Relaxed structures: F-43m AlSb(111)B on Fm-3m Li2O(111)

4 cells of AlSb(111)B on 7 of Li2O(111), with [10-1] along [2-31]; the film is strained by −2.1% and −2.1% in the plane and +1.2% along its normal. The learned potential PET-MAD placed the film on the substrate, for up to three pairs of terminations. DFT then relaxed up to 6 Å on each side of the interface, with the rest of the substrate held and the rest of the film rigid, and the same atoms of each slab alone.

The interface (28 Al, 98 Li, 49 O and 28 Sb atoms), relaxed in r2SCAN+rVV10:
203
Lattice="-1.6139 8.3859 0 -6.4555 -5.5906 0 0 0 60.48" pbc="T T F"
Li -6.454 -3.729 7.888
Li -4.84 -0.934 7.888
Li -1.612 -0.934 7.888
Li -6.454 1.861 7.888
Li -3.226 1.861 7.888
Li -4.84 4.656 7.888
Li -1.612 4.656 7.888
O -4.839 -2.797 8.515
O -6.453 -0.001 8.515
O -3.225 -0.001 8.515
O -8.067 2.794 8.515
O -4.839 2.794 8.515
O -1.611 2.794 8.515
O -3.225 5.589 8.515
Li -6.451 -1.863 9.174
Li -3.223 -1.863 9.174
Li -4.837 0.932 9.174
Li -1.61 0.932 9.174
Li -6.451 3.727 9.174
Li -3.223 3.727 9.174
Li -1.61 6.522 9.174
Li -4.841 -2.798 10.485
Li -6.455 -0.002 10.485
Li -3.227 -0.002 10.485
Li -4.841 2.793 10.485
Li -1.613 2.793 10.485
Li -3.227 5.588 10.485
Li -1.613 8.383 10.485
O -6.451 -1.864 11.143
O -3.223 -1.864 11.143
O -4.837 0.931 11.143
O -1.609 0.931 11.143
O -6.451 3.726 11.143
O -3.223 3.726 11.143
O -1.609 6.522 11.143
Li -6.454 -3.729 11.789
Li -4.84 -0.934 11.789
Li -1.613 -0.934 11.789
Li -6.454 1.862 11.789
Li -3.227 1.862 11.789
Li -4.84 4.657 11.789
Li -1.613 4.657 11.789
Li -6.455 -1.863 13.095
Li -3.228 -1.863 13.095
Li -4.842 0.932 13.095
Li -1.614 0.932 13.095
Li -6.455 3.727 13.095
Li -3.228 3.727 13.095
Li -1.614 6.522 13.095
O -6.455 -3.727 13.753
O -4.842 -0.932 13.753
O -1.614 -0.932 13.753
O -6.455 1.863 13.753
O -3.228 1.863 13.753
O -4.842 4.659 13.753
O -1.614 4.659 13.753
Li -4.842 -2.795 14.412
Li -6.455 0 14.412
Li -3.228 0 14.412
Li 0 0 14.412
Li -4.842 2.795 14.412
Li -1.614 2.795 14.412
Li -3.228 5.591 14.412
Li -6.455 -3.727 15.73
Li -4.842 -0.932 15.73
Li -1.614 -0.932 15.73
Li -6.455 1.863 15.73
Li -3.228 1.863 15.73
Li -4.842 4.659 15.73
Li -1.614 4.659 15.73
O -4.842 -2.795 16.389
O -6.455 0 16.389
O -3.228 0 16.389
O 0 0 16.389
O -4.842 2.795 16.389
O -1.614 2.795 16.389
O -3.228 5.591 16.389
Li -6.455 -1.863 17.048
Li -3.228 -1.863 17.048
Li -4.842 0.932 17.048
Li -1.614 0.932 17.048
Li -6.455 3.727 17.048
Li -3.228 3.727 17.048
Li -1.614 6.522 17.048
Li -4.842 -2.795 18.365
Li -6.455 0 18.365
Li -3.228 0 18.365
Li 0 0 18.365
Li -4.842 2.795 18.365
Li -1.614 2.795 18.365
Li -3.228 5.591 18.365
O -6.455 -1.863 19.024
O -3.228 -1.863 19.024
O -4.842 0.932 19.024
O -1.614 0.932 19.024
O -6.455 3.727 19.024
O -3.228 3.727 19.024
O -1.614 6.522 19.024
Li -6.455 -3.727 19.683
Li -4.842 -0.932 19.683
Li -1.614 -0.932 19.683
Li -6.455 1.863 19.683
Li -3.228 1.863 19.683
Li -4.842 4.659 19.683
Li -1.614 4.659 19.683
Li -6.455 -1.863 21.001
Li -3.226 -1.866 21.002
Li -4.842 0.931 21
Li -1.615 0.932 21.001
Li -6.456 3.726 21.001
Li -3.228 3.729 21.002
Li -1.617 6.521 21.002
O -6.456 -3.727 21.647
O -4.843 -0.931 21.652
O -1.618 -0.933 21.656
O -6.456 1.864 21.653
O -3.229 1.863 21.652
O -4.84 4.657 21.656
O -1.615 4.662 21.655
Li -4.84 -2.799 22.315
Li -6.459 0.003 22.315
Li -3.231 -0.002 22.315
Li -0.005 -0.001 22.314
Li -4.841 2.795 22.316
Li -1.614 2.8 22.315
Li -3.229 5.591 22.33
Li -6.457 -3.729 23.633
Li -4.849 -0.939 23.641
Li -6.46 1.872 23.643
Li -3.22 1.861 23.641
Li -1.618 -0.93 23.652
Li -4.841 4.654 23.652
Li -1.614 4.661 23.652
O -4.841 -2.801 24.274
O -6.457 0.007 24.289
O -3.237 -0.005 24.289
O -0.008 0.001 24.275
O -4.837 2.791 24.292
O -1.613 2.797 24.274
O -3.23 5.59 24.317
Li -4.844 0.933 24.947
Li -6.458 -1.877 24.962
Li -3.243 -1.866 24.963
Li -1.609 0.941 24.969
Li -6.469 3.734 24.968
Li -3.22 3.716 24.969
Li -1.614 6.536 24.969
Sb -5.72 -1.333 27.796
Sb -2.65 1.347 27.786
Sb -6.53 2.65 27.794
Al -4.96 0.897 29.035
Al -4.825 -3.446 29.054
Al -0.72 0.145 29.063
Al -1.286 3.183 29.057
Sb -4.138 -3.304 31.619
Sb -0.95 -0.541 31.62
Sb -1.754 3.706 31.621
Sb -4.967 0.89 31.671
Al -6.585 -3.776 32.555
Al -3.367 -0.971 32.57
Al -7.378 0.427 32.569
Al -4.161 3.211 32.57
Sb -6.582 -3.763 35.231
Sb -3.354 -0.968 35.231
Sb -7.389 0.43 35.231
Sb -4.161 3.225 35.231
Al -5.775 -1.433 36.164
Al -2.547 1.362 36.164
Al -6.582 2.76 36.164
Al -3.354 5.555 36.164
Sb -5.775 -1.434 38.832
Sb -2.547 1.362 38.832
Sb -6.582 2.759 38.832
Sb -3.354 5.555 38.832
Al -4.161 -3.297 39.765
Al -0.933 -0.502 39.765
Al -4.968 0.896 39.765
Al -1.74 3.691 39.765
Sb -4.161 -3.297 42.433
Sb -0.933 -0.502 42.433
Sb -4.968 0.896 42.433
Sb -1.74 3.691 42.433
Al -6.582 -3.763 43.366
Al -3.354 -0.967 43.366
Al -7.389 0.43 43.366
Al -4.161 3.226 43.366
Sb -6.582 -3.763 46.034
Sb -3.354 -0.968 46.034
Sb -7.389 0.43 46.034
Sb -4.161 3.225 46.034
Al -5.775 -1.432 46.519
Al -2.567 1.383 47.079
Al -6.553 2.764 47.078
Al -3.363 5.526 47.081
Sb -5.769 -1.433 49.021
Sb -2.63 1.451 49.87
Sb -6.466 2.78 49.868
Sb -3.389 5.449 49.874
Al -0.932 -0.496 50.025
Al -4.427 -2.983 50.642
Al -5.104 0.502 50.645
Al -1.328 3.767 50.64
Sb -5.771 -1.436 52.582

The strained slab of F-43m AlSb(111)B alone (28 Al and 28 Sb atoms), relaxed in r2SCAN+rVV10:
56
Lattice="-1.6139 8.3859 0 -6.4555 -5.5906 0 0 0 38.4" pbc="T T F"
Sb -5.756 -1.352 6.824
Sb -2.657 1.317 6.827
Sb -6.541 2.659 6.829
Al -4.778 -3.434 8.065
Al -0.748 0.064 8.075
Al -4.98 0.882 8.082
Al -1.355 3.208 8.066
Sb -4.136 -3.31 10.651
Sb -0.958 -0.557 10.658
Sb -4.979 0.877 10.716
Sb -1.775 3.699 10.652
Al -6.592 -3.782 11.579
Al -3.376 -0.977 11.611
Al -7.385 0.412 11.611
Al -4.176 3.193 11.611
Sb -6.587 -3.79 14.27
Sb -3.359 -0.995 14.27
Sb -7.394 0.403 14.27
Sb -4.166 3.198 14.27
Al -5.78 -1.46 15.203
Al -2.552 1.335 15.203
Al -6.587 2.732 15.203
Al -3.359 5.528 15.203
Sb -5.78 -1.461 17.871
Sb -2.552 1.334 17.871
Sb -6.587 2.732 17.871
Sb -3.359 5.527 17.871
Al -4.166 -3.324 18.804
Al -0.938 -0.529 18.804
Al -4.973 0.869 18.804
Al -1.745 3.664 18.804
Sb -4.166 -3.324 21.472
Sb -0.938 -0.529 21.472
Sb -4.973 0.869 21.472
Sb -1.745 3.664 21.472
Al -6.587 -3.79 22.405
Al -3.359 -0.995 22.405
Al -7.394 0.403 22.405
Al -4.166 3.198 22.405
Sb -6.587 -3.79 25.073
Sb -3.359 -0.995 25.073
Sb -7.394 0.403 25.073
Sb -4.166 3.198 25.073
Al -5.78 -1.459 25.558
Al -2.572 1.356 26.118
Al -6.558 2.737 26.117
Al -3.368 5.499 26.119
Sb -5.774 -1.46 28.06
Sb -2.635 1.424 28.908
Sb -6.471 2.753 28.907
Sb -3.393 5.422 28.913
Al -0.937 -0.523 29.064
Al -4.432 -3.01 29.681
Al -5.109 0.474 29.683
Al -1.333 3.74 29.679
Sb -5.775 -1.463 31.621
